Relaxed structures: amorphous B42C34N24 at 2.970 g/cm³

A learned potential made each cell by melting and quenching, and DFT then relaxed it at 0 K.

A cell of the glass, at a fixed density (B42C34N24), relaxed in r2SCAN+rVV10:
100
Lattice="8.7509 0 0 0 8.7509 0 0 0 8.7509" pbc="T T T"
N 7.159 7.3 0.017
N 0.825 7.753 0.084
B 3.203 3.982 0.211
N 5.14 1.916 0.265
B 6.882 5.585 0.308
C 0.84 1.627 0.476
C 8.131 4.625 0.517
B 5.593 0.513 0.744
B 7.813 1.741 0.676
B 3.457 7.582 0.739
N 3.851 0.266 1.069
C 1.744 4.079 1.102
N 4.29 4.089 1.18
B 0.603 5.115 1.291
C 7.49 7.801 1.399
C 6.984 0.51 1.52
B 7.728 3.302 1.47
B 0.348 7.642 1.539
B 4.993 2.839 1.584
B 4.541 5.393 1.609
C 6.056 5.713 1.676
C 0.941 1.401 1.849
N 3.508 6.52 1.912
N 6.342 3.24 2.247
N 0.744 6.26 2.213
B 6.533 6.964 2.31
C 0.866 0.088 2.405
B 3.454 0.89 2.384
C 1.83 3.693 2.466
N 4.1 2.119 2.645
B 5.975 4.583 2.772
B 2.147 6.177 2.751
C 1.174 2.455 2.929
C 8.549 3.201 2.908
N 7.098 0.787 2.993
C 2.181 0.195 3.189
B 7.145 2.316 3.225
B 3.7 6.992 3.296
B 8.445 0.033 3.545
C 2.205 4.731 3.521
B 8.577 5.971 3.459
N 5.933 7.37 3.572
N 2.443 7.544 3.778
B 4.172 2.894 3.918
C 8.422 4.426 3.864
B 6.147 0.13 4.048
C 4.844 6.549 4.127
B 1.527 1.401 4.18
B 5.116 4.949 4.217
C 8.232 7.29 4.266
C 3.406 4.131 4.359
C 0.995 4.791 4.451
N 0.121 0.864 4.7
N 6.816 2.519 4.681
C 6.86 7.687 4.729
N 5.084 0.755 4.908
B 5.338 2.269 4.982
B 7.444 3.877 5.001
B 2.011 7.353 5.211
C 0.467 6.872 5.369
C 2.135 1.01 5.548
B 7.907 1.745 5.456
N 6.36 4.807 5.524
B 4.667 7.012 5.525
B 0.841 0.17 5.819
C 2.862 4.027 5.803
B 1.244 4.244 5.893
N 8.627 3.083 6.01
C 6.181 7.37 6.03
N 3.268 6.907 6.1
B 5.047 0.411 6.285
C 3.079 1.406 6.347
B 3.133 5.345 6.534
B 6.9 5.987 6.462
B 3.454 2.869 6.713
N 5.118 2.922 6.705
B 5.769 4.234 6.704
C 8.558 6.275 6.654
C 7.476 0.896 6.821
C 6.282 8.65 6.972
N 8.737 0.135 7.097
N 3.757 0.509 7.21
C 0.804 5.168 7.186
C 8.271 3.116 7.319
B 3.323 7.776 7.426
N 6.08 5.275 7.729
B 8.443 7.418 7.788
C 7.397 2.055 7.861
B 5.869 2.367 7.865
C 3.468 5.176 7.985
C 0.095 4.137 8.052
B 2.046 5.827 8.063
B 4.777 5.899 8.093
N 2.914 2.668 8.221
N 4.647 7.305 8.307
B 0.651 0.4 8.399
C 5.923 8.142 8.353
C 2.199 7.283 8.521
B 3.769 1.377 8.633
B 1.399 2.976 8.733

A cell of the glass, at a fixed density (B42C34N24), relaxed in r2SCAN+rVV10:
100
Lattice="8.7509 0 0 0 8.7509 0 0 0 8.7509" pbc="T T T"
B 2.083 2.547 0.097
B 7.606 7.897 0.139
N 1.046 1.456 0.241
B 2.477 5.178 0.221
N 8.446 5.19 0.204
B 0.79 6.349 0.337
C 3.556 2.202 0.42
C 2.765 8.288 0.374
B 7.416 6.192 0.459
N 5.246 4.765 0.612
B 5.682 6.061 0.636
C 3.796 0.705 0.774
N 7.736 2.859 0.864
B 8.319 4.1 1.255
B 4.11 4.462 1.37
N 5.079 7.136 1.42
N 3.199 5.54 1.642
C 7.55 7.224 1.633
C 2.28 7.713 1.645
C 3.834 3.06 1.675
B 1.164 1.382 1.801
C 1.198 6.733 1.771
B 7.377 1.82 1.858
N 6.051 1.665 2.227
B 6.217 7.556 2.216
C 3.722 0.606 2.329
B 5.224 2.844 2.34
B 3.969 6.714 2.28
C 8.634 1.165 2.584
B 2.005 5.642 2.556
C 8.696 7.081 2.577
C 2.438 1.537 2.703
C 3.074 8.062 2.732
B 2.7 3.105 2.784
N 1.516 4.271 2.849
C 0.013 4.378 2.78
B 5.131 0.824 3.055
N 5.613 3.859 3.231
B 0.049 8.46 3.431
C 8.406 5.797 3.474
C 4.601 6.116 3.648
C 8.224 2.028 3.699
C 6.238 8.052 3.696
B 4.499 4.57 3.759
C 5.99 6.623 3.804
C 8.293 3.462 3.873
B 2.007 1.222 4.109
N 2.072 6.219 4.113
N 3.286 3.801 4.239
B 6.79 4.091 4.178
B 2.526 7.736 4.191
B 1.941 4.586 4.324
C 7.082 5.715 4.307
N 4.95 1.33 4.437
C 7.446 8.52 4.377
N 1.315 8.699 4.425
B 0.68 6.178 4.593
C 7.576 1.27 4.739
B 4.462 6.588 5.092
B 6.152 1.833 5.189
B 0.53 3.922 5.162
N 2.161 1.891 5.349
B 4.78 0.339 5.409
N 6.374 3.311 5.414
N 3.757 7.917 5.404
B 3.171 2.922 5.501
C 7.334 6.297 5.741
C 7.595 7.758 5.677
B 1.167 0.726 5.83
C 0.027 6.802 5.842
C 8.413 1.257 6.062
N 4.933 5.628 6.088
B 5.37 4.075 6.195
N 5.814 0.832 6.426
B 7.305 3.468 6.597
N 0.134 3.811 6.556
B 7.338 0.223 6.716
C 3.998 3.455 6.734
B 3.107 8.025 6.752
B 3.823 5.039 6.894
B 6.401 5.854 6.917
N 1.802 8.615 6.89
C 8.271 2.396 6.999
B 0.836 7.188 7.086
N 6.412 4.346 7.363
B 5.205 1.29 7.691
C 1.57 5.928 7.688
B 0.734 4.572 7.755
C 3.074 5.954 7.771
C 4.524 2.649 8.007
C 3.578 7.373 8.077
C 6.404 6.801 8.176
C 7.503 0.507 8.291
B 1.453 0.063 8.399
B 5.622 3.775 8.425
N 0.297 7.735 8.405
B 8.309 1.921 8.516
B 5.042 7.665 8.645
N 5.022 0.389 8.747
N 1.733 3.889 8.709

A cell of the glass, at a fixed density (B42C34N24), relaxed in r2SCAN+rVV10:
100
Lattice="8.7509 0 0 0 8.7509 0 0 0 8.7509" pbc="T T T"
N 1.294 4.921 0.077
B 1.544 1.643 0.357
C 7.553 3.788 0.399
B 3.514 3.074 0.525
B 3.783 6.76 0.549
N 5.094 2.785 0.63
B 5.688 4.182 0.6
N 2.924 1.711 0.822
B 7.647 2.248 0.779
N 3.389 8.246 0.811
B 6.464 6.969 0.859
N 7.889 6.161 1.055
B 1.954 7.574 1.057
C 0.345 1.771 1.224
B 2.108 5.029 1.226
C 7.697 4.726 1.373
C 6.206 8.457 1.387
C 5.08 6.261 1.632
N 2.535 6.351 1.636
N 2.921 3.959 1.653
B 8.601 0.401 1.762
B 4.688 8.583 1.942
C 5.297 4.847 1.969
B 5.368 2.339 2.051
B 0.002 6.653 2.13
N 0.689 7.99 2.09
N 6.831 1.911 2.224
C 7.153 0.426 2.32
B 3.118 1.465 2.261
N 4.473 1.19 2.635
B 0.804 2.195 2.636
C 4.568 7.3 2.716
B 3.691 4.297 2.779
B 8.14 4.616 2.833
C 5.087 3.646 2.922
N 0.355 5.658 3.041
N 2.034 1.604 3.14
B 3.153 6.697 3.06
B 1.072 8.283 3.491
C 7.202 2.368 3.597
C 8.678 2.556 3.83
C 5.439 7.018 3.787
C 7.263 0.085 3.9
C 7.655 3.714 3.929
C 3.514 5.416 3.866
N 2.073 7.34 4.015
B 4.859 1.402 4.132
B 1.231 5.94 4.215
C 6.468 1.293 4.441
C 4.501 2.987 4.352
C 6.548 7.633 4.392
C 0.029 0.199 4.467
B 4.887 5.835 4.476
B 1.913 1.369 4.569
C 2.451 4.824 4.641
C 0.396 1.724 4.973
N 4.271 0.501 5.199
B 3.17 3.529 5.226
C 7.305 4.411 5.209
C 5.836 4.813 5.297
N 0.338 6.47 5.286
C 2.843 0.451 5.445
C 2.24 7.845 5.55
C 4.986 3.668 5.614
B 7.816 5.846 5.643
C 6.662 7.017 5.643
B 0.508 7.98 5.642
C 5.52 6.108 5.89
N 6.384 1.23 5.953
B 5.067 0.631 6.332
C 8.546 2.279 6.369
C 7.436 3.428 6.406
B 6.025 2.68 6.462
B 0.692 5.762 6.473
C 2.666 2.816 6.568
N 2.057 5.487 6.611
B 2.667 1.287 6.703
B 2.844 6.716 6.69
B 7.654 1.084 6.916
B 1.222 2.325 6.925
N 8.372 8.397 6.921
B 7.388 7.203 7.069
B 4.775 3.76 7.214
C 8.174 5.735 7.326
B 5.207 6.226 7.475
B 7.336 4.389 7.685
N 4.754 0.735 7.819
C 1.658 0.946 7.763
C 3.329 3.579 7.786
B 2.285 4.689 7.799
N 3.803 6.562 7.825
B 0.773 8.441 7.804
N 5.685 4.772 7.955
B 5.566 2.06 8.116
N 6.283 7.307 8.095
N 6.972 1.347 8.331
B 6.122 0.053 8.617
B 3.441 0.611 8.601
B 0.314 6.08 8.586
N 1.112 7.37 8.597

A cell of the glass, at a fixed density (B42C34N24), relaxed in r2SCAN+rVV10:
100
Lattice="8.7509 0 0 0 8.7509 0 0 0 8.7509" pbc="T T T"
B 6.563 2.363 0.441
B 1.561 7.057 0.351
C 7.538 7.054 0.434
N 3.296 0.332 0.53
N 5.702 1.127 0.459
B 4.125 1.605 0.525
N 5.689 5.245 0.483
B 6.018 6.818 0.562
N 8.104 2.045 0.659
N 8.1 4.593 0.79
C 3.083 6.684 0.813
B 1.73 0.569 0.881
C 8.188 8.274 0.886
C 4.327 4.604 0.963
N 1.642 3.873 1.435
C 0.873 8.031 1.366
B 6.72 4.649 1.5
B 3.73 8.037 1.53
C 3.557 5.63 1.631
N 6.162 3.205 1.668
B 0.494 4.662 1.725
N 5.278 7.664 1.693
B 6.018 0.294 1.807
N 3.731 2.327 1.873
B 2.275 2.713 1.902
B 8.656 1.901 2.042
B 4.709 3.478 2.02
N 7.494 0.055 2.065
N 1.418 1.526 2.175
B 6.547 2.35 2.797
N 0.461 5.626 2.765
B 5.335 6.756 2.943
N 3.259 0.079 2.952
B 4.025 1.368 3.009
N 6.63 5.446 2.966
C 3.726 5.829 3.004
C 0.859 8.11 2.951
N 7.95 2.521 3.148
C 5.585 1.219 3.219
B 1.411 6.679 3.237
C 1.83 0.446 3.268
B 8.155 8.603 3.32
B 7.996 5.843 3.463
N 4.869 3.712 3.613
N 2.773 6.692 3.561
B 3.53 7.847 4.148
B 6.018 0.14 4.221
B 6.097 4.55 4.169
B 4.022 4.891 4.202
C 5.158 7.601 4.285
C 3.009 2.094 4.445
B 8.242 3.039 4.413
B 4.457 2.7 4.599
C 2.17 3.214 4.594
C 7.491 0.093 4.744
C 2.095 0.925 4.842
C 2.684 4.486 4.923
C 8.306 6.253 4.939
N 7.159 3.809 5.144
N 5.183 5.321 5.147
C 0.831 2.984 5.17
B 5.537 6.687 5.433
B 0.754 6.929 5.411
B 7.492 7.493 5.525
C 2.817 8.444 5.484
C 0.949 1.535 5.754
B 8.183 0.825 5.967
N 4.934 2.994 5.981
C 1.965 4.919 6.009
B 8.123 4.946 5.961
C 0.734 4.083 6.259
C 1.699 7.646 6.298
B 6.364 3.392 6.426
B 4.989 4.577 6.419
C 3.967 8.569 6.471
C 6.658 6.894 6.678
C 4.784 0.85 6.878
C 4.327 2.216 6.979
B 2.055 6.106 7.069
C 7.34 5.611 7.164
N 7.548 0.814 7.261
B 1.237 1.923 7.27
B 4.599 7.329 7.324
B 3.843 5.159 7.424
B 6.113 0.437 7.746
C 0.872 3.372 7.658
C 1.668 8.226 7.719
B 6.228 4.691 7.785
N 6.812 3.257 7.887
C 6.024 7.618 7.855
B 3.159 8.315 8.006
C 3.846 2.674 8.142
C 3.482 6.566 8.055
N 1.139 0.794 8.22
N 1.148 5.8 8.319
B 8.362 0.79 8.517
B 8.268 3.357 8.54
C 3.486 4.095 8.495
B 8.295 5.855 8.454
B 1.83 4.246 8.662

A cell of the glass, at a fixed density (B42C34N24), relaxed in r2SCAN+rVV10:
100
Lattice="8.7509 0 0 0 8.7509 0 0 0 8.7509" pbc="T T T"
B 5.317 1.875 0.053
C 5.241 3.374 0.099
N 6.958 8.096 0.14
B 3.097 8.387 0.227
C 2.684 1.184 0.292
C 1.963 3.946 0.295
B 6.863 5.421 0.256
C 2.022 5.47 0.381
C 6.767 3.83 0.603
B 0.52 5.115 0.573
B 5.556 8.4 0.845
N 0.345 7.851 0.926
B 0.257 1.727 1.217
C 4.611 5.552 1.179
C 7.701 7.695 1.322
N 5.69 1.179 1.355
C 1.889 1.698 1.417
C 1.798 3.176 1.449
B 4.768 4.018 1.39
B 3.032 5.901 1.55
C 7.139 6.293 1.646
N 2.78 7.571 1.579
N 0.088 4.711 1.929
B 1.324 7.525 1.874
B 7.529 3.67 2.035
C 5.664 6.223 2.147
B 7.044 1.149 2.205
C 5.207 7.697 2.244
B 4.606 1.695 2.337
C 8.097 2.188 2.44
C 4.487 3.213 2.651
B 1.256 4.116 2.655
B 3.716 7.88 2.746
B 8.289 5.834 2.768
C 7.419 8.436 2.752
B 2.393 1.236 2.858
N 2.509 5.12 2.885
N 3.798 0.775 3.1
N 0.832 7.004 3.152
C 6.092 8.149 3.283
B 3.286 3.937 3.399
N 6.775 4.136 3.387
B 5.933 5.413 3.433
B 5.741 3.109 3.668
B 8.519 7.868 3.75
B 0.119 2.207 3.908
C 1.489 1.417 4.013
B 2.089 6.281 3.973
N 3.325 7.134 3.959
N 0.524 3.782 4.071
B 8.039 4.774 4.144
B 4.494 0.796 4.586
N 5.608 8.296 4.582
N 5.473 5.767 4.704
C 5.643 2.108 4.827
C 2.755 3.618 4.813
B 4.412 6.826 4.867
C 1.428 4.118 5.207
C 1.927 1.223 5.296
N 8.249 1.71 5.314
C 8.267 7.811 5.253
C 1.615 5.665 5.443
B 5.117 3.338 5.579
N 7.861 5.22 5.615
C 3.244 0.633 5.651
C 3.719 3.661 5.755
B 6.607 8.12 5.784
B 8.581 0.375 5.902
B 6.87 1.953 5.898
B 6.386 5.576 5.873
B 0.1 6.439 5.904
B 0.774 1.895 6.244
N 3.883 6.871 6.301
N 0.974 3.442 6.534
B 2.976 8.029 6.482
N 5.892 4.145 6.611
B 2.811 5.714 6.605
N 6.262 6.912 6.715
N 6.42 0.675 6.833
B 8.33 4.29 6.782
B 3.767 1.268 6.921
N 7.061 3.254 6.883
N 3.48 4.288 6.998
N 8.629 6.727 7.447
C 0.186 0.624 7.47
B 4.918 6.954 7.497
C 5.11 0.859 7.597
B 2.277 3.379 7.667
C 4.916 4.373 7.768
B 7.213 6.887 7.846
C 2.215 7.666 7.833
C 2.868 1.94 7.918
B 7.418 0.511 7.978
C 2.304 6.236 7.957
C 8.328 5.36 8.085
B 0.694 7.956 8.164
B 7.432 2.912 8.29
N 4.649 8.303 8.377
C 8.341 1.687 8.534
C 5.156 5.708 8.487

A cell of the glass, at a fixed density (B42C34N24), relaxed in r2SCAN+rVV10:
100
Lattice="8.7509 0 0 0 8.7509 0 0 0 8.7509" pbc="T T T"
B 4.422 5.136 0.148
B 5.558 0.998 0.257
N 3.972 1.002 0.38
N 5.895 4.722 0.435
B 7.41 7.156 0.443
B 5.632 3.278 0.629
C 8.353 8.293 0.584
C 0.909 1.965 0.807
N 2.043 8.288 0.836
C 2.08 2.824 0.952
C 0.012 4.463 1.115
C 0.816 7.855 1.302
B 3.38 0.031 1.417
B 3.466 2.085 1.37
N 3.703 5.307 1.513
N 6.163 0.652 1.612
C 1.407 4.081 1.599
N 4.736 2.879 1.735
B 6.144 5.35 1.726
C 6.841 6.657 1.734
B 7.781 0.502 1.828
B 2.293 5.215 1.81
C 0.018 1.724 1.923
N 4.306 7.739 1.884
B 5.676 8.042 2.104
B 3.498 6.639 2.193
C 0.728 6.94 2.254
B 4.371 4.123 2.539
B 8.253 4.18 2.527
N 3.174 1.107 2.6
B 5.598 1.775 2.646
C 1.984 6.379 2.733
B 8.091 6.414 2.676
C 8.157 2.668 2.866
B 1.88 3.356 2.94
N 5.629 4.79 2.854
C 6.729 7.482 3.128
B 1.853 0.873 3.206
C 7.716 8.594 3.221
C 0.866 2.185 3.359
C 4.32 1.277 3.575
C 6.91 2.257 3.606
C 3.289 3.795 3.631
N 8.015 5.229 3.55
B 6.439 4.828 4.054
C 1.837 6.065 4.208
C 1.471 8.63 4.226
B 7.125 0.788 4.331
C 3.963 2.635 4.465
B 8.656 8.387 4.487
B 4.635 8.732 4.479
C 6.617 3.364 4.627
C 3.066 5.129 4.55
B 1.048 1.341 4.747
B 0.245 5.726 4.746
C 4.227 6.191 4.661
B 6.568 7.118 4.74
C 3.735 7.473 4.669
C 2.244 7.471 4.804
C 5.334 2.815 5.147
C 5.631 5.903 5.073
N 6.006 8.618 5.067
C 8.19 7.068 5.299
B 3.13 2.099 5.701
N 1.648 2.158 5.826
N 0.263 4.648 5.82
N 2.866 4.553 5.831
B 8.009 1.153 5.859
B 7.713 3.766 5.852
B 1.581 3.903 6.041
B 5.495 4.905 6.213
C 5.413 2.008 6.275
B 2.109 7.445 6.341
B 6.184 0.46 6.468
N 8.041 2.464 6.537
N 4.058 1.621 6.637
B 3.965 4.433 6.695
B 7.724 7.363 6.699
N 6.657 4.281 6.904
C 7.808 0.127 6.968
B 0.722 2.403 7.135
B 6.572 2.738 7.261
N 2.929 8.267 7.289
N 1.425 3.69 7.493
B 0.723 5.092 7.468
C 1.668 6.438 7.484
B 3.19 6.796 7.645
B 3.95 0.57 7.652
N 5.411 8.707 7.692
N 6.918 6.674 7.835
B 5.546 7.268 7.872
N 3.743 4.091 8.088
B 6.973 5.101 8.133
N 4.447 6.426 8.111
C 8.407 0.44 8.22
C 0.544 1.49 8.345
B 1.953 7.801 8.291
B 2.507 3.534 8.401
N 6.196 2.298 8.593
C 8.434 4.912 8.644
